Relaxed structures from a DFT study of SiCl2F2 adsorbed on Si-terminated IrSi(011) (axes b < a < c)

They can include metastable forms and reference structures, such as a clean host or a free molecule. Learned potentials proposed many of the starting structures, and made any amorphous part.

A slab (Cl2F2Ir48Si49), relaxed in rev-vdW-DF2 with the first 48 atoms held:
101
Lattice="13.176 0 0 -5.5698 11.9409 0 0 0 25" pbc="T T F"
Si 6.923 2.416 6
Si -0.296 2.818 6
Si 2.237 5.401 6
Si 8.194 5.803 6
Si -2.449 8.386 6
Si 3.507 8.788 6
Si 6.04 11.371 6
Si -1.179 11.774 6
Ir 0.398 0.6 6.788
Ir 4.62 2.107 6.788
Ir 8.888 3.585 6.788
Ir -0.066 5.092 6.788
Ir 4.201 6.571 6.788
Ir 8.423 8.078 6.788
Ir -0.485 9.556 6.788
Ir 3.737 11.063 6.788
Ir 6.696 0.194 7.05
Ir 10.963 1.672 7.05
Ir 2.009 3.179 7.05
Ir 6.277 4.657 7.05
Ir -2.677 6.164 7.05
Ir 1.59 7.643 7.05
Ir 5.812 9.15 7.05
Ir -3.096 10.628 7.05
Si 2.703 0.961 7.837
Si 8.66 1.364 7.837
Si 11.193 3.947 7.837
Si 3.973 4.349 7.837
Si 6.506 6.932 7.837
Si -0.713 7.334 7.837
Si 1.82 9.917 7.837
Si 7.777 10.319 7.837
Si 12.434 0.724 8.916
Si 5.215 1.126 8.916
Si 7.747 3.709 8.916
Si 0.528 4.111 8.916
Si 3.061 6.694 8.916
Si 9.018 7.096 8.916
Si -1.625 9.68 8.916
Si 4.331 10.082 8.916
Ir 10.131 0.415 9.704
Ir 1.222 1.894 9.704
Ir 5.444 3.401 9.704
Ir 9.712 4.879 9.704
Ir 0.758 6.386 9.704
Ir 5.025 7.864 9.704
Ir -3.929 9.371 9.704
Ir 0.339 10.849 9.704
Ir 7.526 1.505 9.912
Ir -1.375 2.979 9.913
Ir 2.838 4.489 9.911
Ir 7.114 5.964 9.912
Ir -1.847 7.476 9.912
Ir 2.428 8.95 9.912
Ir 6.643 10.462 9.912
Ir -2.259 11.934 9.912
Si 3.515 2.274 10.748
Si -1.171 5.26 10.749
Si 7.319 8.245 10.749
Si 0.134 8.625 10.749
Si 9.507 2.654 10.75
Si 4.818 5.639 10.75
Si 2.632 11.23 10.751
Si -4.552 11.61 10.751
Si 0.127 2.167 11.884
Si 6.159 2.521 11.882
Si 8.616 5.151 11.883
Si 1.471 5.508 11.883
Si 3.929 8.14 11.883
Si -3.216 8.496 11.883
Si -0.756 11.123 11.883
Si 5.273 11.479 11.884
Ir 6.867 0.31 12.601
Ir 10.998 1.876 12.6
Ir 2.18 3.297 12.599
Ir 6.311 4.86 12.598
Ir -2.507 6.281 12.597
Ir 1.624 7.847 12.597
Ir 5.984 9.268 12.599
Ir -3.061 10.832 12.602
Ir 4.217 1.371 12.814
Ir 8.392 2.908 12.817
Ir -0.469 4.356 12.815
Ir 3.708 5.896 12.82
Ir 8.023 7.341 12.814
Ir -0.981 8.88 12.815
Ir 3.334 10.327 12.818
Ir 7.509 11.865 12.816
Si 9.118 0.67 13.42
Si 1.882 1.084 13.421
Si 4.433 3.652 13.408
Si 10.372 4.068 13.419
Si -0.258 6.641 13.415
Si 5.692 7.054 13.409
Si 8.235 9.626 13.419
Si 0.999 10.039 13.421
Cl 2.545 6.336 16.288
F 4.509 4.148 16.57
F 5.474 6.518 16.595
Si 4.258 5.626 17.088
Cl 4.219 5.619 19.106

A slab (Cl2F2Ir48Si49), relaxed in rev-vdW-DF2 with the first 48 atoms held:
101
Lattice="13.176 0 0 -5.5698 11.9409 0 0 0 25" pbc="T T F"
Si 6.923 2.416 6
Si -0.296 2.818 6
Si 2.237 5.401 6
Si 8.194 5.803 6
Si -2.449 8.386 6
Si 3.507 8.788 6
Si 6.04 11.371 6
Si -1.179 11.774 6
Ir 0.398 0.6 6.788
Ir 4.62 2.107 6.788
Ir 8.888 3.585 6.788
Ir -0.066 5.092 6.788
Ir 4.201 6.571 6.788
Ir 8.423 8.078 6.788
Ir -0.485 9.556 6.788
Ir 3.737 11.063 6.788
Ir 6.696 0.194 7.05
Ir 10.963 1.672 7.05
Ir 2.009 3.179 7.05
Ir 6.277 4.657 7.05
Ir -2.677 6.164 7.05
Ir 1.59 7.643 7.05
Ir 5.812 9.15 7.05
Ir -3.096 10.628 7.05
Si 2.703 0.961 7.837
Si 8.66 1.364 7.837
Si 11.193 3.947 7.837
Si 3.973 4.349 7.837
Si 6.506 6.932 7.837
Si -0.713 7.334 7.837
Si 1.82 9.917 7.837
Si 7.777 10.319 7.837
Si 12.434 0.724 8.916
Si 5.215 1.126 8.916
Si 7.747 3.709 8.916
Si 0.528 4.111 8.916
Si 3.061 6.694 8.916
Si 9.018 7.096 8.916
Si -1.625 9.68 8.916
Si 4.331 10.082 8.916
Ir 10.131 0.415 9.704
Ir 1.222 1.894 9.704
Ir 5.444 3.401 9.704
Ir 9.712 4.879 9.704
Ir 0.758 6.386 9.704
Ir 5.025 7.864 9.704
Ir -3.929 9.371 9.704
Ir 0.339 10.849 9.704
Ir 7.526 1.505 9.913
Ir -1.375 2.979 9.911
Ir 2.839 4.491 9.913
Ir 7.114 5.963 9.912
Ir -1.847 7.476 9.912
Ir 2.427 8.948 9.912
Ir 6.643 10.461 9.91
Ir -2.259 11.934 9.913
Si 9.507 2.655 10.749
Si 7.32 8.245 10.745
Si 3.515 2.275 10.751
Si -1.171 5.26 10.75
Si 4.82 5.64 10.751
Si 0.133 8.625 10.75
Si 2.633 11.229 10.752
Si -4.553 11.61 10.753
Si 0.128 2.169 11.883
Si 6.156 2.523 11.884
Si 8.617 5.153 11.883
Si 1.47 5.51 11.884
Si 3.927 8.14 11.883
Si -3.215 8.495 11.882
Si -0.759 11.125 11.883
Si 5.274 11.481 11.882
Ir 6.865 0.311 12.602
Ir 10.998 1.88 12.596
Ir 2.18 3.298 12.602
Ir 6.311 4.862 12.599
Ir -2.507 6.282 12.599
Ir 1.625 7.848 12.602
Ir 5.984 9.267 12.589
Ir -3.063 10.833 12.604
Ir 4.217 1.373 12.816
Ir 8.391 2.911 12.816
Ir -0.468 4.358 12.816
Ir 3.705 5.896 12.818
Ir 8.021 7.342 12.812
Ir -0.982 8.88 12.816
Ir 3.336 10.33 12.819
Ir 7.508 11.866 12.82
Si 9.115 0.676 13.412
Si 1.883 1.085 13.422
Si 4.431 3.657 13.42
Si 10.372 4.07 13.42
Si -0.255 6.642 13.421
Si 5.687 7.055 13.415
Si 8.235 9.624 13.415
Si 0.995 10.041 13.417
Cl 5.843 11.843 16.247
Cl 3.859 9.129 16.263
F 6.802 9.066 16.541
Si 5.565 9.968 16.955
F 5.517 10.009 18.536

A slab (Cl2F2Ir48Si49), relaxed in rev-vdW-DF2 with the first 48 atoms held:
101
Lattice="13.176 0 0 -5.5698 11.9409 0 0 0 25" pbc="T T F"
Si 6.923 2.416 6
Si -0.296 2.818 6
Si 2.237 5.401 6
Si 8.194 5.803 6
Si -2.449 8.386 6
Si 3.507 8.788 6
Si 6.04 11.371 6
Si -1.179 11.774 6
Ir 0.398 0.6 6.788
Ir 4.62 2.107 6.788
Ir 8.888 3.585 6.788
Ir -0.066 5.092 6.788
Ir 4.201 6.571 6.788
Ir 8.423 8.078 6.788
Ir -0.485 9.556 6.788
Ir 3.737 11.063 6.788
Ir 6.696 0.194 7.05
Ir 10.963 1.672 7.05
Ir 2.009 3.179 7.05
Ir 6.277 4.657 7.05
Ir -2.677 6.164 7.05
Ir 1.59 7.643 7.05
Ir 5.812 9.15 7.05
Ir -3.096 10.628 7.05
Si 2.703 0.961 7.837
Si 8.66 1.364 7.837
Si 11.193 3.947 7.837
Si 3.973 4.349 7.837
Si 6.506 6.932 7.837
Si -0.713 7.334 7.837
Si 1.82 9.917 7.837
Si 7.777 10.319 7.837
Si 12.434 0.724 8.916
Si 5.215 1.126 8.916
Si 7.747 3.709 8.916
Si 0.528 4.111 8.916
Si 3.061 6.694 8.916
Si 9.018 7.096 8.916
Si -1.625 9.68 8.916
Si 4.331 10.082 8.916
Ir 10.131 0.415 9.704
Ir 1.222 1.894 9.704
Ir 5.444 3.401 9.704
Ir 9.712 4.879 9.704
Ir 0.758 6.386 9.704
Ir 5.025 7.864 9.704
Ir -3.929 9.371 9.704
Ir 0.339 10.849 9.704
Ir 7.526 1.505 9.913
Ir -1.376 2.978 9.912
Ir 2.839 4.491 9.912
Ir 7.113 5.962 9.911
Ir -1.847 7.476 9.911
Ir 2.427 8.949 9.913
Ir 6.643 10.461 9.913
Ir -2.258 11.934 9.911
Si -1.17 5.259 10.745
Si 7.318 8.244 10.749
Si -4.553 11.611 10.749
Si 3.515 2.275 10.75
Si 9.506 2.655 10.751
Si 4.82 5.64 10.75
Si 0.134 8.625 10.752
Si 2.631 11.231 10.75
Si 0.126 2.167 11.883
Si 6.156 2.523 11.884
Si 8.613 5.153 11.883
Si 1.47 5.509 11.883
Si 3.927 8.138 11.883
Si -3.216 8.495 11.882
Si -0.757 11.124 11.883
Si 5.272 11.479 11.884
Ir 6.865 0.311 12.601
Ir 10.996 1.876 12.599
Ir 2.179 3.297 12.598
Ir 6.31 4.863 12.598
Ir -2.508 6.281 12.591
Ir 1.623 7.846 12.603
Ir 5.981 9.266 12.6
Ir -3.062 10.835 12.597
Ir 4.217 1.372 12.816
Ir 8.391 2.91 12.817
Ir -0.47 4.356 12.811
Ir 3.704 5.894 12.816
Ir 8.02 7.344 12.814
Ir -0.983 8.88 12.818
Ir 3.333 10.328 12.816
Ir 7.508 11.867 12.816
Si 9.117 0.671 13.419
Si 1.882 1.084 13.42
Si 4.431 3.656 13.419
Si 10.372 4.069 13.417
Si -0.256 6.638 13.415
Si 5.683 7.054 13.42
Si 8.231 9.63 13.41
Si 0.998 10.039 13.421
F 8.53 6.513 16.095
Cl -2.67 8.715 16.268
F -2.221 5.804 16.536
Si 9.857 6.896 16.872
Cl 9.48 6.86 18.857

A slab (Cl2F2Ir48Si49), relaxed in rev-vdW-DF2 with the first 48 atoms held:
101
Lattice="13.176 0 0 -5.5698 11.9409 0 0 0 25" pbc="T T F"
Si 6.923 2.416 6
Si -0.296 2.818 6
Si 2.237 5.401 6
Si 8.194 5.803 6
Si -2.449 8.386 6
Si 3.507 8.788 6
Si 6.04 11.371 6
Si -1.179 11.774 6
Ir 0.398 0.6 6.788
Ir 4.62 2.107 6.788
Ir 8.888 3.585 6.788
Ir -0.066 5.092 6.788
Ir 4.201 6.571 6.788
Ir 8.423 8.078 6.788
Ir -0.485 9.556 6.788
Ir 3.737 11.063 6.788
Ir 6.696 0.194 7.05
Ir 10.963 1.672 7.05
Ir 2.009 3.179 7.05
Ir 6.277 4.657 7.05
Ir -2.677 6.164 7.05
Ir 1.59 7.643 7.05
Ir 5.812 9.15 7.05
Ir -3.096 10.628 7.05
Si 2.703 0.961 7.837
Si 8.66 1.364 7.837
Si 11.193 3.947 7.837
Si 3.973 4.349 7.837
Si 6.506 6.932 7.837
Si -0.713 7.334 7.837
Si 1.82 9.917 7.837
Si 7.777 10.319 7.837
Si 12.434 0.724 8.916
Si 5.215 1.126 8.916
Si 7.747 3.709 8.916
Si 0.528 4.111 8.916
Si 3.061 6.694 8.916
Si 9.018 7.096 8.916
Si -1.625 9.68 8.916
Si 4.331 10.082 8.916
Ir 10.131 0.415 9.704
Ir 1.222 1.894 9.704
Ir 5.444 3.401 9.704
Ir 9.712 4.879 9.704
Ir 0.758 6.386 9.704
Ir 5.025 7.864 9.704
Ir -3.929 9.371 9.704
Ir 0.339 10.849 9.704
Ir 7.526 1.505 9.912
Ir -1.375 2.978 9.912
Ir 2.839 4.49 9.913
Ir 7.115 5.964 9.913
Ir -1.848 7.475 9.912
Ir 2.428 8.949 9.912
Ir 6.642 10.461 9.912
Ir -2.258 11.935 9.911
Si -1.171 5.259 10.749
Si 4.821 5.639 10.75
Si 0.133 8.625 10.749
Si 2.632 11.231 10.75
Si -4.554 11.611 10.746
Si 3.515 2.275 10.751
Si 9.507 2.654 10.751
Si 7.318 8.245 10.75
Si 0.125 2.168 11.883
Si 6.157 2.523 11.884
Si 8.615 5.152 11.884
Si 1.47 5.505 11.882
Si 3.929 8.136 11.883
Si -3.218 8.491 11.882
Si -0.757 11.124 11.882
Si 5.272 11.479 11.883
Ir 6.867 0.31 12.601
Ir 10.997 1.875 12.601
Ir 2.18 3.295 12.601
Ir 6.311 4.86 12.601
Ir -2.507 6.28 12.598
Ir 1.623 7.844 12.595
Ir 5.982 9.265 12.598
Ir -3.064 10.831 12.59
Ir 4.217 1.37 12.816
Ir 8.392 2.909 12.816
Ir -0.47 4.355 12.815
Ir 3.705 5.893 12.815
Ir 8.021 7.341 12.817
Ir -0.982 8.88 12.816
Ir 3.335 10.326 12.815
Ir 7.507 11.863 12.814
Si 9.117 0.669 13.421
Si 1.879 1.082 13.414
Si 4.431 3.655 13.42
Si 10.37 4.068 13.421
Si -0.253 6.638 13.416
Si 5.684 7.053 13.42
Si 8.232 9.626 13.416
Si 1.003 10.035 13.411
Cl -2.398 8.61 16.25
Cl -1.361 11.807 16.396
F 0.409 9.46 16.592
Si -1.052 9.91 17.019
F -1.12 9.857 18.599

A slab (Cl2F2Ir48Si49), relaxed in rev-vdW-DF2 with the first 48 atoms held:
101
Lattice="13.176 0 0 -5.5698 11.9409 0 0 0 25" pbc="T T F"
Si 6.923 2.416 6
Si -0.296 2.818 6
Si 2.237 5.401 6
Si 8.194 5.803 6
Si -2.449 8.386 6
Si 3.507 8.788 6
Si 6.04 11.371 6
Si -1.179 11.774 6
Ir 0.398 0.6 6.788
Ir 4.62 2.107 6.788
Ir 8.888 3.585 6.788
Ir -0.066 5.092 6.788
Ir 4.201 6.571 6.788
Ir 8.423 8.078 6.788
Ir -0.485 9.556 6.788
Ir 3.737 11.063 6.788
Ir 6.696 0.194 7.05
Ir 10.963 1.672 7.05
Ir 2.009 3.179 7.05
Ir 6.277 4.657 7.05
Ir -2.677 6.164 7.05
Ir 1.59 7.643 7.05
Ir 5.812 9.15 7.05
Ir -3.096 10.628 7.05
Si 2.703 0.961 7.837
Si 8.66 1.364 7.837
Si 11.193 3.947 7.837
Si 3.973 4.349 7.837
Si 6.506 6.932 7.837
Si -0.713 7.334 7.837
Si 1.82 9.917 7.837
Si 7.777 10.319 7.837
Si 12.434 0.724 8.916
Si 5.215 1.126 8.916
Si 7.747 3.709 8.916
Si 0.528 4.111 8.916
Si 3.061 6.694 8.916
Si 9.018 7.096 8.916
Si -1.625 9.68 8.916
Si 4.331 10.082 8.916
Ir 10.131 0.415 9.704
Ir 1.222 1.894 9.704
Ir 5.444 3.401 9.704
Ir 9.712 4.879 9.704
Ir 0.758 6.386 9.704
Ir 5.025 7.864 9.704
Ir -3.929 9.371 9.704
Ir 0.339 10.849 9.704
Ir 7.524 1.503 9.911
Ir -1.376 2.978 9.914
Ir 2.839 4.49 9.911
Ir 7.115 5.965 9.911
Ir -1.847 7.476 9.913
Ir 2.428 8.949 9.912
Ir 6.643 10.461 9.913
Ir -2.259 11.934 9.912
Si 3.516 2.273 10.748
Si -1.172 5.26 10.75
Si 4.82 5.641 10.746
Si 0.134 8.625 10.75
Si 2.632 11.23 10.749
Si 9.504 2.654 10.753
Si 7.319 8.245 10.75
Si -4.552 11.61 10.751
Si 0.124 2.166 11.883
Si 6.16 2.52 11.882
Si 8.617 5.153 11.883
Si 1.469 5.509 11.883
Si 3.93 8.139 11.883
Si -3.216 8.495 11.884
Si -0.756 11.123 11.883
Si 5.275 11.478 11.883
Ir 6.867 0.311 12.601
Ir 10.997 1.875 12.604
Ir 2.178 3.295 12.595
Ir 6.31 4.861 12.591
Ir -2.506 6.283 12.601
Ir 1.626 7.846 12.599
Ir 5.983 9.266 12.6
Ir -3.061 10.832 12.601
Ir 4.218 1.371 12.815
Ir 8.394 2.912 12.821
Ir -0.468 4.357 12.815
Ir 3.704 5.895 12.813
Ir 8.021 7.341 12.815
Ir -0.98 8.88 12.816
Ir 3.334 10.326 12.815
Ir 7.509 11.864 12.817
Si 9.121 0.667 13.416
Si 1.882 1.084 13.42
Si 4.428 3.656 13.404
Si 10.376 4.071 13.418
Si -0.254 6.641 13.419
Si 5.685 7.052 13.416
Si 8.235 9.625 13.42
Si 0.999 10.038 13.42
Cl 7.67 2.998 16.392
F 4.907 4.035 16.476
F 6.751 5.814 16.456
Si 6.353 4.391 17.027
Cl 6.274 4.489 19.043
